Relaxed crystal structures

Mn5Ni (Amm2), relaxed in r2SCAN:
{"group": "Amm2", "cell": {"a": 4.339, "b": 8.123, "c": 4.567}, "sites": [["Mn", "2a", 0, 0, 0], ["Mn", "4d", 0, 0.1621, 0.4679], ["Mn", "4e", 0.5, 0.1666, 0.8561], ["Ni", "2b", 0.5, 0, 0.3517]]}

Mn2AsTe (P-6m2), relaxed in r2SCAN:
{"group": "P-6m2", "cell": {"a": 3.934, "c": 6.222}, "sites": [["Mn", "2g", 0, 0, 0.2237], ["As", "1c", "1/3", "2/3", 0], ["Te", "1f", "2/3", "1/3", 0.5]]}

KMn4GeAs2 (P4/mmm), relaxed in r2SCAN:
{"group": "P4/mmm", "cell": {"a": 4.19, "c": 9.665}, "sites": [["K", "1a", 0, 0, 0], ["Mn", "4i", 0, 0.5, 0.3446], ["Ge", "1b", 0, 0, 0.5], ["As", "2h", 0.5, 0.5, 0.2012]]}

Mn4AsTe2 (I4/mmm), relaxed in r2SCAN:
{"group": "I4/mmm", "cell": {"a": 4.301, "c": 18.694}, "sites": [["Mn", "8g", 0, 0.5, 0.0779], ["As", "2a", 0, 0, 0], ["Te", "4e", 0.5, 0.5, 0.1654]]}

Mn8GeSbTe4 (Cmmm), relaxed in r2SCAN:
{"group": "Cmmm", "cell": {"a": 6.227, "b": 18.763, "c": 6.227}, "sites": [["Mn", "16r", 0.2387, 0.0824, 0.2387], ["Ge", "2a", 0, 0, 0], ["Sb", "2c", 0.5, 0, 0.5], ["Te", "4i", 0, 0.3326, 0], ["Te", "4j", 0, 0.1674, 0.5]]}

RbMn8As4Te2 (I4/mmm), relaxed in r2SCAN:
{"group": "I4/mmm", "cell": {"a": 4.238, "c": 39.512}, "sites": [["Rb", "2a", 0, 0, 0], ["As", "4e", 0.5, 0.5, 0.0555], ["Mn", "8g", 0, 0.5, 0.0897], ["As", "4e", 0, 0, 0.1294], ["Mn", "8g", 0, 0.5, 0.1672], ["Te", "4e", 0.5, 0.5, 0.2096]]}

Mn16Ge3SbTe8 (C2/m), relaxed in r2SCAN:
{"group": "C2/m", "cell": {"a": 12.233, "b": 12.233, "c": 9.946, "beta": 107.9}, "sites": [["Sb", "2a", 0, 0, 0], ["Ge", "2b", 0, 0.5, 0], ["Ge", "4e", 0.25, 0.25, 0], ["Mn", "8j", 0.1739, 0.1323, 0.1665], ["Mn", "8j", 0.9093, 0.1323, 0.1667], ["Mn", "8j", 0.4146, 0.1239, 0.1537], ["Mn", "8j", 0.6623, 0.1238, 0.1538], ["Te", "4i", 0.3369, 0, 0.3346], ["Te", "4i", 0.8305, 0, 0.3351], ["Te", "8j", 0.0837, 0.2532, 0.3348]]}

Mn9As3Te4 (I-4m2), relaxed in r2SCAN:
{"group": "I-4m2", "cell": {"a": 4.262, "c": 43.681}, "sites": [["Mn", "2a", 0, 0, 0], ["As", "4f", 0, 0.5, 0.0345], ["Mn", "4e", 0, 0, 0.0675], ["Mn", "4e", 0, 0, 0.4331], ["Te", "4f", 0, 0.5, 0.8943], ["Te", "4f", 0, 0.5, 0.1786], ["Mn", "4e", 0, 0, 0.2165], ["Mn", "4e", 0, 0, 0.2835], ["As", "2d", 0, 0.5, 0.75]]}

LiMn10As4Te4 (P-42m), relaxed in r2SCAN:
{"group": "P-42m", "cell": {"a": 6.05, "c": 12.316}, "sites": [["Li", "1a", 0, 0, 0], ["Mn", "2e", 0.5, 0, 0], ["As", "4n", 0.2464, 0.2464, 0.1187], ["Mn", "2g", 0, 0, 0.2403], ["Mn", "2h", 0.5, 0.5, 0.2292], ["Mn", "4m", 0, 0.5, 0.2349], ["Te", "4n", 0.2547, 0.2547, 0.6298]]}

Mn16Ge3SbTe8 (Cm), relaxed in r2SCAN:
{"group": "Cm", "cell": {"a": 12.281, "b": 12.226, "c": 9.941, "beta": 107.89}, "sites": [["Te", "2a", 0, 0, 0], ["Ge", "2a", 0.5016, 0, 0.0015], ["Ge", "4b", 0.2509, 0.2495, 0.0017], ["Mn", "4b", 0.1859, 0.1304, 0.1793], ["Mn", "4b", 0.8224, 0.135, 0.8304], ["Mn", "4b", 0.9081, 0.1363, 0.1718], ["Mn", "4b", 0.0944, 0.1355, 0.8312], ["Mn", "4b", 0.4146, 0.1194, 0.1602], ["Mn", "4b", 0.5869, 0.1229, 0.8478], ["Mn", "4b", 0.6615, 0.1247, 0.1536], ["Mn", "4b", 0.3407, 0.1237, 0.8503], ["Sb", "2a", 0.3442, 0, 0.3486], ["Te", "2a", 0.6636, 0, 0.6645], ["Te", "2a", 0.8302, 0, 0.3352], ["Te", "2a", 0.1725, 0, 0.6674], ["Te", "4b", 0.0849, 0.2525, 0.3355], ["Te", "4b", 0.9179, 0.2535, 0.667]]}

Mn16Ge3SbTe8 (Cmmm), relaxed in r2SCAN:
{"group": "Cmmm", "cell": {"a": 6.116, "b": 18.913, "c": 12.246}, "sites": [["Sb", "2a", 0, 0, 0], ["Ge", "4l", 0, 0.5, 0.2527], ["Ge", "2d", 0, 0, 0.5], ["Mn", "16r", 0.262, 0.0828, 0.1332], ["Mn", "16r", 0.2492, 0.0773, 0.3768], ["Te", "4i", 0, 0.3312, 0], ["Te", "8n", 0, 0.1677, 0.254], ["Te", "4j", 0, 0.3343, 0.5]]}
